Relaxed structures: K3Au3As2

One point defect at a time was put into K3Au3As2: K vacancy (18-fold site); K-on-Au antisite. The perfect cell has 32 atoms. Its lattice was held, and the atoms relaxed.

K3Au3As2 (R-3m), relaxed in r2SCAN:
{"group": "R-3m", "cell": {"a": 6.141, "c": 20.318}, "sites": [["As", "6c", 0, 0, 0.2543], ["Au", "9d", 0, 0.5, 0.5], ["K", "3a", 0, 0, 0], ["K", "6c", 0, 0, 0.415]]}

A neutral K vacancy (18-fold site) in K3Au3As2 (R-3m), 32-atom cell, relaxed in r2SCAN:
{"group": "R-3m", "cell": {"a": 12.282, "c": 20.318}, "sites": [["As", "6c", 0, 0, 0.2559], ["As", "18h", 0.0002, 0.5001, 0.2527], ["Au", "18g", 0, 0.2504, 0.5], ["Au", "18h", 0.0861, 0.1723, 0.1735], ["K", "6c", 0, 0, 0.4159], ["K", "9e", 0, 0.5, 0], ["K", "18h", 0.025, 0.5125, 0.5879]]}

A neutral K vacancy (18-fold site) in K3Au3As2 (R-3m), 32-atom cell, relaxed in PBEsol:
{"group": "R-3m", "cell": {"a": 12.08, "c": 20.3}, "sites": [["As", "6c", 0, 0, 0.2579], ["As", "18h", 0.0008, 0.5004, 0.7463], ["Au", "18g", 0, 0.2497, 0.5], ["Au", "18h", 0.0847, 0.1695, 0.172], ["K", "6c", 0, 0, 0.4156], ["K", "9e", 0, 0.5, 0], ["K", "18h", 0.0228, 0.5114, 0.5885]]}

A neutral K-on-Au antisite in K3Au3As2 (R-3m), 32-atom cell, relaxed in r2SCAN:
{"group": "C2/m", "cell": {"a": 15.289, "b": 12.282, "c": 9.806, "beta": 106.05}, "sites": [["As", "4i", 0.0059, 0, 0.3081], ["As", "4i", 0.0064, 0.5, 0.7462], ["As", "8j", 0.25, 0.2517, 0.7574], ["Au", "2b", 0, 0.5, 0], ["Au", "4f", 0.25, 0.25, 0.5], ["Au", "8j", 0.1209, 0.3728, 0.2473], ["Au", "8j", 0.1225, 0.1251, 0.2613], ["K", "2a", 0, 0, 0], ["K", "4h", 0, 0.2362, 0.5], ["K", "4i", 0.1651, 0.5, 0.5824], ["K", "4i", 0.1745, 0, 0.6025], ["K", "4i", 0.2338, 0.5, 0.999], ["K", "8j", 0.0864, 0.2532, 0.907]]}

A neutral K-on-Au antisite in K3Au3As2 (R-3m), 32-atom cell, relaxed in PBEsol:
{"group": "C2/m", "cell": {"a": 15.225, "b": 12.08, "c": 9.717, "beta": 106.87}, "sites": [["As", "4i", 0.0048, 0, 0.3105], ["As", "4i", 0.0072, 0.5, 0.745], ["As", "8j", 0.2493, 0.2526, 0.7588], ["Au", "2b", 0, 0.5, 0], ["Au", "4f", 0.25, 0.25, 0.5], ["Au", "8j", 0.1208, 0.3726, 0.2468], ["Au", "8j", 0.1226, 0.1251, 0.2648], ["K", "2a", 0, 0, 0], ["K", "4h", 0, 0.2385, 0.5], ["K", "4i", 0.1647, 0.5, 0.5828], ["K", "4i", 0.1751, 0, 0.6043], ["K", "4i", 0.234, 0.5, 0.9985], ["K", "8j", 0.0869, 0.2522, 0.9066]]}
